Relaxed structures: amorphous Ge39Si11S50

A learned potential made each cell by melting and quenching, and DFT then relaxed it at 0 K.

A cell of the glass, with its volume free (39 Ge, 50 S and 11 Si atoms), relaxed in r2SCAN+rVV10:
100
Lattice="13.5897 0 0 0 13.5897 0 0 0 13.5897" pbc="T T T"
Ge 3.934 0.093 0.09
Ge 12.027 0.963 0.216
S 12.919 3.121 0.315
Si 1.599 6.361 0.319
Ge 6.645 4.536 0.36
Ge 8.893 3.433 0.483
S 6.713 9.839 0.518
S 1.524 11.47 0.667
Ge 8.342 12.85 0.663
Ge 3.104 2.288 0.764
Ge 11.479 5.236 0.898
S 6.889 6.653 1.095
S 1.773 8.263 1.321
S 10.04 11.629 1.588
Ge 5.066 3.297 1.85
S 4.572 12.432 1.853
Ge 0.998 3.044 1.967
S 1.159 5.303 2.141
S 9.99 4.145 2.27
Ge 6.585 13.302 2.32
S 12.691 0.169 2.352
S 6.478 1.904 2.911
Ge 12.217 7.491 2.854
Si 10.723 13.02 3.006
S 9.557 1.069 3.493
S 4.353 4.523 3.625
S 13.44 10.351 3.564
Ge 12.795 2.212 3.728
S 10.395 8.771 3.692
S 7.06 12.182 4.211
S 2.95 1.239 4.424
S 12.17 5.771 4.401
S 8.461 5.651 4.7
Si 11.655 10.085 4.701
S 3.074 11.291 4.844
S 10.94 12.143 4.957
S 4.373 8.076 5.099
Ge 0.856 11.777 5.051
Ge 0.77 0.722 5.239
Si 3.805 3.163 5.178
Ge 8.61 13.455 5.388
Si 10.416 5.441 5.565
S 7.789 9.029 5.608
Ge 4.575 13.484 5.735
S 10.895 3.394 5.975
S 5.479 2.401 6.247
Si 3.41 9.628 6.187
S 2.457 4.33 6.308
Si 8.27 7.055 6.276
Si 5.924 8.537 6.483
S 11.895 9.57 6.748
S 1.674 8.847 7.087
Ge 0.249 10.618 7.13
S 10.138 6.775 7.224
S 6.547 6.777 7.564
S 5 10.12 7.564
Ge 1.061 0.491 7.751
S 8.206 2.674 7.944
Si 10.295 2.82 7.945
S 3.336 13.558 7.852
S 11.336 0.929 7.975
Ge 8.639 11.879 8.25
Ge 4.77 1.806 8.448
Ge 2.872 3.447 8.394
S 0.815 2.5 8.817
Ge 0.648 11.997 9.083
S 11.091 4.332 9.203
S 6.833 13.093 9.21
S 8.805 9.681 9.364
Ge 10.354 13.209 9.622
S 3.256 5.33 9.652
Ge 7.195 1.899 9.948
S 12.211 8.464 10.01
Ge 8.016 7.379 10.136
Ge 0.684 7.448 10.371
Ge 2.779 11.197 10.367
Ge 12.41 12.348 10.611
Ge 9.385 1.375 11.021
Ge 11.133 3.093 11.077
Ge 5.659 12.253 11.131
S 6.037 7.95 11.248
Ge 0.101 2.939 11.358
Ge 9.396 10.036 11.534
Ge 11.856 10.105 11.47
S 1.841 9.248 11.578
Ge 3.929 4.673 11.68
S 6.163 4.354 11.757
Ge 0.016 0.422 11.977
S 2.878 2.777 12.129
S 0.16 6.132 12.421
S 9.168 7.917 12.429
Ge 2.09 12.639 12.389
S 5.777 0.636 12.525
S 10.106 4.69 12.521
Ge 7.521 11.299 12.546
Si 7.099 8.05 13.073
S 3.644 6.2 13.268
Ge 9.541 1.17 13.414
S 12.408 9.383 13.528
Si 0.931 9.601 13.489

A cell of the glass, with its volume free (39 Ge, 50 S and 11 Si atoms), relaxed in r2SCAN+rVV10:
100
Lattice="13.397 0 0 0 13.397 0 0 0 13.397" pbc="T T T"
Ge 5.676 9.985 0.592
Ge 4.256 7.912 0.746
Ge 12.636 7.868 0.693
S 3.959 11.698 0.882
S 12.509 12.456 1.242
Ge 10.725 3.457 1.322
S 8.533 8.066 1.274
S 5.552 6.227 1.538
Ge 10.184 12.195 1.542
Ge 2.887 1.996 1.601
Ge 9.624 1.232 1.793
S 2.282 7.681 1.833
Ge 6.239 12.382 1.754
S 5.188 1.829 1.869
S 9.027 4.758 2.122
Ge 1.834 4.372 2.23
Ge 12.701 3.78 2.766
S 2.012 0.474 3.048
Ge 3.127 11.963 2.975
Si 9.212 8.716 3.179
S 11.223 9.354 3.235
S 8.434 0.997 3.699
Si 2.562 8.602 3.698
S 1.575 10.51 3.683
S 12.032 5.705 3.842
Si 9.937 5.461 3.895
S 8.105 10.351 3.924
Ge 10.226 11.435 3.963
S 4.668 8.702 4.054
S 12.264 1.983 4.163
Ge 7.414 2.988 4.33
S 4.891 12.133 4.383
S 4.371 5.272 4.455
S 8.869 7.139 4.645
S 1.503 7.438 5.16
S 9.428 3.999 5.464
Si 4.678 10.311 5.471
S 4.464 1.758 5.647
Si 11.237 2.833 5.779
Si 3.067 6.189 5.903
Si 4.269 3.791 5.989
Ge 12.178 10.383 6.018
Ge 6.609 1.984 6.61
S 2.338 4.342 6.734
S 2.956 10.473 6.699
S 12.425 4.087 7.038
S 11.867 8.075 6.963
S 6.167 10.095 6.971
S 10.037 10.99 7.075
S 10.922 1.233 7.178
S 1.059 1.133 7.343
S 5.941 4.252 7.316
S 4.122 7.27 7.379
Ge 6.954 13.049 7.714
Si 12.728 2.164 7.951
S 0.133 10.85 8.049
Ge 9.749 8.728 8.071
Si 4.471 10.71 8.173
S 4.672 12.839 8.521
Si 12.906 8.934 8.649
Ge 4.788 5.69 8.841
Ge 9.286 4.143 8.873
Ge 11.172 11.729 9.04
S 1.044 7.812 9.45
Ge 1.618 0.759 9.568
Ge 0.124 5.627 9.74
S 10.224 6.187 9.687
S 6.459 6.885 9.703
S 3.535 2.495 9.754
Ge 2.702 4.693 9.883
S 3.921 9.735 9.946
S 7.549 0.163 9.988
S 11.226 9.387 9.962
S 12.974 2.343 10.055
S 7.435 9.942 10.223
Ge 8.974 11.6 10.481
S 7.663 3.61 10.579
Ge 10.624 3.022 10.757
Ge 5.532 12.905 10.876
Ge 7.239 5.641 11.43
Ge 5.562 10.444 11.376
S 13.126 12.652 11.449
Ge 4.353 1.567 11.717
S 10.075 1.027 11.862
Ge 9.568 6.441 11.876
S 3.353 7.464 12.141
Ge 3.277 5.231 12.194
Ge 13.164 6.022 12.322
Ge 11.097 4.599 12.574
Ge 10.023 10.93 12.723
Si 12.43 11.177 12.815
S 2.509 1.111 12.898
S 0.357 9.583 12.889
Ge 12.549 0.872 12.998
S 7.131 12.814 12.977
Ge 5.531 4.994 13.092
Ge 10.256 8.47 13.203
Ge 8.183 1.416 13.255
Ge 5.988 2.625 13.279
S 1.343 4.481 13.258

A cell of the glass, with its volume free (39 Ge, 50 S and 11 Si atoms), relaxed in r2SCAN+rVV10:
100
Lattice="13.4182 0 0 0 13.4182 0 0 0 13.4182" pbc="T T T"
S 12.007 1.792 0.125
S 4.045 2.832 0.052
Ge 10.82 7.209 0.165
S 5.942 8.976 0.161
Si 9.994 2.364 0.288
S 9.119 8.499 0.876
Ge 11.69 5.14 1.074
S 9.579 4.241 1.336
S 9.19 0.731 1.439
Ge 1.144 3.688 1.517
Ge 2.352 11.355 1.503
S 0.206 12.201 1.633
Ge 7.149 7.482 1.669
S 2.44 5.588 1.772
Ge 2.045 8.808 1.825
Ge 7.061 1.362 1.941
S 5.86 12.773 1.924
Ge 3.054 2.094 1.995
Ge 3.728 13.162 2.671
Ge 12.969 4.582 3.132
S 4.648 3.368 3.234
S 7.019 9.541 3.293
S 12.028 8.229 3.425
S 11.503 2.948 3.573
Si 3.262 5.051 3.631
Si 0.117 12.565 3.696
Ge 3.353 8.48 3.999
S 4.623 6.537 4.248
S 1.031 1.021 4.266
S 8.766 6.747 4.272
Ge 7.178 1.535 4.504
S 11.573 12.989 4.454
Ge 13.149 6.59 4.59
S 1.115 11.017 4.749
Si 12.425 1.505 4.773
Si 10.566 7.762 4.879
Ge 5.293 9.844 4.881
S 1.947 4.252 5.035
Si 7.948 8.573 4.984
Ge 3.93 0.112 5.145
S 8.917 2.798 5.198
S 7.747 12.889 5.289
Ge 4.967 2.34 5.364
Ge 1.693 7.652 5.709
S 9.701 9.548 5.67
Ge 5.773 12.083 5.912
S 11.542 6.429 6.188
S 6.397 8.551 6.419
Ge 2.029 12.343 6.404
S 12.399 2.446 6.65
S 6.933 5.148 6.834
Ge 2.566 5.73 7.002
Si 8.141 3.367 7.059
Ge 4.151 3.776 7.336
S 0.572 8.749 7.355
S 3.402 10.462 7.377
S 2.471 2.234 7.698
S 7.054 1.786 7.99
S 0.379 12.604 7.984
Si 12.587 0.949 8.141
S 0.633 5.209 8.132
S 10.627 0.246 8.424
S 9.605 4.152 8.401
Ge 5.365 11.44 8.395
Si 8.014 5.57 8.643
Si 2.253 9.042 8.605
Ge 10.972 11.302 8.579
S 8.646 7.556 8.839
Si 1.31 3.405 8.995
S 3.464 7.335 8.95
S 4.007 13.151 9.055
Ge 5.627 3.083 9.212
Ge 10.947 7.152 9.574
S 8.684 11.209 9.563
S 13.179 2.188 9.833
S 6.638 4.908 10.207
S 1.493 9.861 10.381
S 2.666 4.051 10.545
Ge 4.564 1.261 10.587
Ge 5.715 10.405 10.661
S 11.747 11.47 10.898
Ge 2.059 6.466 10.963
Ge 11.101 9.279 11.127
Ge 9.647 12.815 11.071
Ge 6.705 8.148 11.343
S 10.269 6.091 11.639
Ge 8.705 9.692 11.584
Ge 3.399 10.205 11.621
S 6.456 0.689 11.765
S 9.164 2.792 11.799
Ge 2.476 1.972 11.9
S 3.923 6.486 12.331
Ge 8.223 4.835 12.505
Ge 6.247 11.901 12.748
Ge 13.041 3.775 12.796
S 2.832 12.081 12.797
S 12.336 8.689 12.943
S 8.584 11.524 12.958
Ge 6.426 2.633 13.184
Ge 3.692 8.454 13.374

A cell of the glass, with its volume free (39 Ge, 50 S and 11 Si atoms), relaxed in r2SCAN+rVV10:
100
Lattice="13.474 0 0 0 13.474 0 0 0 13.474" pbc="T T T"
Ge 1.774 2.053 0.122
Ge 4.064 2.968 0.13
Ge 0.553 7.631 0.122
Ge 3.967 9.323 0.092
Ge 7.825 12.344 0.332
S 4.581 13.219 0.386
S 2.134 10.925 0.462
Ge 5.958 6.829 0.551
Ge 11.953 11.153 0.603
Ge 9.958 7.423 0.657
Ge 11.853 4.166 0.955
S 7.373 4.975 0.987
Ge 1.932 5.911 1.16
Ge 0.927 0.045 1.284
Ge 0.744 3.818 1.435
Ge 0.369 9.651 1.682
S 10.865 8.935 2.072
Si 8.623 6.176 2.213
Ge 7.809 2.022 2.298
Ge 5.289 2.515 2.284
S 11.052 12.591 2.466
S 7.578 13.074 2.527
Ge 12.437 1.113 2.743
S 4.909 6.5 2.698
Ge 5.217 12.503 2.844
Ge 10.845 3.365 3.019
S 7.696 7.75 3.314
S 2.271 8.828 3.379
Ge 1.712 6.662 3.477
Ge 4.67 8.726 3.504
S 4.245 0.977 3.564
Ge 9.152 9.533 3.628
S 1.126 3.309 3.65
S 9.512 5.092 3.793
Ge 4.897 4.49 3.948
S 12.991 6.587 3.995
Ge 12.703 4.361 4.418
Si 11.692 12.297 4.533
Ge 7.414 2.33 4.824
S 12.869 0.527 4.896
S 12.679 10.465 4.921
Ge 3.206 5.836 5.254
S 3.094 11.084 5.379
S 6.512 4.298 5.486
S 6.461 12.044 5.54
S 9.492 2.124 5.697
S 4.552 7.761 5.763
S 10.033 8.52 5.808
S 10.002 12.103 5.801
Si 11.05 10.311 6.326
Ge 6.452 0.695 6.449
Si 4.622 11.934 6.608
Si 3.397 9.409 6.695
Ge 12.824 4.29 7.048
Ge 7.845 8.833 6.984
S 4.345 0.44 7.278
S 1.472 8.817 7.263
S 1.338 3.306 7.482
Ge 2.642 5.09 7.579
Si 9.306 1.823 7.806
S 12.758 6.417 7.845
S 4.665 10.401 8.1
S 11.193 0.927 8.303
S 11.915 10.405 8.251
S 7.594 0.749 8.397
S 8.344 6.975 8.385
S 8.401 10.614 8.424
S 4.46 4.112 8.46
Ge 1.313 6.995 8.645
Ge 11.57 3.076 8.841
S 9.41 3.66 8.889
S 4.927 7.476 9.181
Si 10.165 10.362 9.516
Si 6.943 7.199 9.889
Si 4.724 5.529 10.005
S 10.542 8.526 10.562
Ge 0.085 0.104 10.795
S 10.209 12.067 10.849
S 6.639 5.3 10.897
S 5.735 12.25 10.964
S 2.318 12.826 10.975
S 0.052 10.107 11.107
Ge 12.346 3.429 11.198
S 12.282 5.67 11.151
Ge 1.226 8.028 11.159
S 3.252 9.376 11.235
S 3.009 5.515 11.276
S 0.964 2.379 11.419
S 7.053 8.776 11.363
S 4.882 2.311 11.561
Si 1.846 10.959 11.749
Si 5.759 0.52 12.192
Ge 9.132 8.833 12.266
S 7.777 0.881 12.762
S 11.032 2.758 12.854
Ge 9.783 11.137 12.857
Ge 5.625 11.3 13.048
S 12.847 13.176 13.085
Ge 11.988 6.323 13.308
Ge 3.971 5.415 13.371

A cell of the glass, with its volume free (39 Ge, 50 S and 11 Si atoms), relaxed in r2SCAN+rVV10:
100
Lattice="13.4344 0 0 0 13.4344 0 0 0 13.4344" pbc="T T T"
Ge 6.314 2.593 0.187
S 2.724 12.791 0.313
S 0.964 2.906 0.633
Si 10.164 10.379 0.598
Ge 12.432 1.498 0.823
S 5.772 0.58 1.037
S 5.787 6.088 0.99
Ge 13.11 8.771 1.232
S 8.356 11.013 1.511
Si 7.735 5.283 1.604
Ge 7.355 8.9 1.811
S 5.041 9.271 1.837
S 7.585 3.229 1.943
S 11.091 2.984 2.054
S 11.64 10.246 2.096
S 2.871 6.323 2.206
S 12.932 6.817 2.377
S 1.488 9.501 2.396
S 0.285 0.41 2.526
Si 4.736 7.286 2.535
Si 1.252 2.275 2.658
S 3.371 2.536 2.898
S 8.816 6.057 3.211
Si 1.358 7.519 3.15
Si 11.728 2.68 4.024
Ge 7.578 7.851 4.112
S 4.089 12.76 4.162
S 0.323 3.407 4.25
S 8.027 0.894 4.448
S 5.483 6.914 4.432
S 11.369 0.681 4.785
Ge 4.006 1.467 4.774
S 1.547 7.063 5.23
S 3.232 9.949 5.331
S 10.361 3.644 5.392
Si 9.647 1.628 5.646
Ge 6.342 1.69 5.732
S 0.978 12.754 5.746
S 3.481 4.61 5.754
S 10.052 9.513 5.772
Si 2.954 12.014 5.776
S 6.915 3.846 5.955
Ge 11.836 7.922 6.049
S 13.131 9.873 5.967
Si 1.56 8.964 6.191
Ge 8.258 8.233 6.513
Ge 10.121 11.767 6.541
Ge 2.895 2.648 6.686
S 6.644 9.808 6.832
Si 5.173 4.436 7.026
S 9.161 1.34 7.732
Ge 7.929 11.422 7.718
S 3.569 12.641 7.728
Ge 7.011 0.345 7.78
S 0.893 2.893 7.797
S 5.829 6.21 7.941
Ge 1.223 12.758 8.026
S 1.953 8.511 8.245
Ge 12.195 0.699 8.328
S 4.457 2.894 8.343
S 11.356 11.924 8.627
Ge 8.754 4.798 8.726
Ge 9.031 7.299 8.7
Ge 11.492 7.726 8.656
Ge 1.537 5.099 8.915
Ge 0.998 10.418 9.091
S 11.019 4.035 9.471
Ge 4.24 6.471 9.629
Ge 12.56 5.745 9.69
Ge 1.581 1.68 9.831
S 5.217 8.62 10.07
Ge 8.199 10.705 10.068
Ge 6.529 0.789 10.243
Ge 12.485 9.361 10.212
Ge 7.546 8.363 10.414
S 12.83 1.05 10.603
Ge 10.588 10.818 10.585
S 2.589 10.987 10.746
S 1.924 3.899 10.916
Ge 7.809 4.842 11.05
S 4.442 0.952 11.178
S 5.536 5.049 11.205
S 9.675 1.423 11.444
Ge 7.664 2.491 11.551
Ge 11.581 2.885 11.604
S 2.061 7.547 11.58
Ge 7.497 12.417 11.628
S 12.556 6.007 12.072
Ge 3.858 9.188 12.061
Ge 13.389 8.159 12.174
Ge 1.208 11.793 12.411
S 5.674 11.327 12.458
S 10.855 11.969 12.66
S 10.114 8.653 12.832
Ge 1.471 5.193 12.884
Ge 7.85 7.99 12.898
Si 4.645 13.124 12.886
S 8.751 5.762 13.133
Ge 4.476 4.341 13.209
Ge 9.047 0.025 13.38

A cell of the glass, with its volume free (39 Ge, 50 S and 11 Si atoms), relaxed in r2SCAN+rVV10:
100
Lattice="13.5252 0 0 0 13.5252 0 0 0 13.5252" pbc="T T T"
S 8.624 9.217 0.182
Ge 6.508 0.417 0.648
S 8.879 2.511 0.814
Ge 8.233 11.422 0.763
S 13.1 8.669 0.896
S 5.748 11.587 0.879
S 12.546 2.488 1.013
Si 0.348 6.727 1.097
S 5.54 7.641 1.109
S 2.684 2.823 1.373
Si 6.172 5.623 1.407
S 8.281 5.994 1.557
Si 7.596 8.027 1.557
Si 4.793 3.18 1.708
Si 10.652 2.136 1.938
S 2.285 6.771 2.023
Ge 12.245 12.141 2.171
S 5.651 1.448 2.545
S 12.796 5.641 2.58
S 10.49 0.163 2.822
S 11.002 10.276 3.003
S 5.185 4.775 3.089
S 10.131 3.653 3.326
Ge 8.752 10.824 3.314
S 2.512 12.722 3.296
Si 1.174 5.759 3.511
S 7.758 8.766 3.6
S 0.572 9.844 4.127
S 2.157 4.025 4.18
Ge 0.468 12.19 4.203
Ge 9.296 6.828 4.605
S 5.643 12.239 4.644
S 12.82 2.622 5.131
Si 3.679 12.913 5.069
Si 10.792 3.193 5.301
Ge 10.987 0.026 5.377
S 0.769 6.738 5.392
Ge 12.019 10.248 5.385
Ge 8.962 12.022 5.567
S 3.698 1.437 5.73
S 11.185 8.104 5.907
Ge 1.94 8.994 5.901
S 9.508 1.7 6.065
S 7.575 6.736 6.092
Ge 2.073 5.005 6.24
Ge 6.153 3.329 6.331
S 10.534 4.966 6.39
Ge 6.802 12.604 6.543
S 3.041 11.647 6.673
Ge 0.991 12.667 6.666
Ge 0.414 3.292 7.014
Ge 8.23 4.8 7.077
Ge 4.217 6.033 7.067
Ge 1.933 1.354 7.175
S 0.206 9.611 7.48
S 9.777 11.359 7.692
Ge 6.505 1.255 7.755
Ge 12.267 7.97 7.923
S 6.267 10.772 7.987
S 4.918 4.112 8.155
S 12.094 0.594 8.428
Si 8.188 10.584 8.941
Ge 13.443 12.313 8.86
Ge 12.577 4.022 8.997
Ge 2.723 6.795 8.983
Ge 0.168 6.26 9.108
Ge 8.647 1.485 9.226
S 8.745 5.353 9.216
S 5.026 0.429 9.251
S 8.69 8.584 9.295
Ge 2.973 1.402 9.408
S 2.699 9.069 9.412
Ge 10.106 3.624 9.517
Ge 10.373 13.172 9.538
Ge 10.876 8.931 9.77
S 1.791 12.943 10.285
Ge 11.774 11.222 10.431
S 0.035 2.715 10.7
Ge 5.681 11.183 10.654
S 7.959 11.683 10.766
Ge 2.322 3.349 10.939
S 3.566 6.355 11.058
Si 3.715 8.471 11.176
S 5.787 8.971 11.187
S 7.67 1.805 11.253
Ge 13.269 7.228 11.337
S 11.045 7.558 11.526
S 10.409 4.015 11.744
S 10.707 0.538 12.112
Si 9.421 2.272 12.314
S 4.743 0.894 12.518
Ge 12.777 1.387 12.527
Ge 0.558 9.293 12.46
Ge 1.158 13.169 12.537
Ge 4.132 12.105 12.749
S 0.271 5.613 12.815
Ge 12.72 11.422 12.767
Ge 2.696 1.783 12.906
S 2.798 9.264 12.942
S 5.703 4.108 13.497
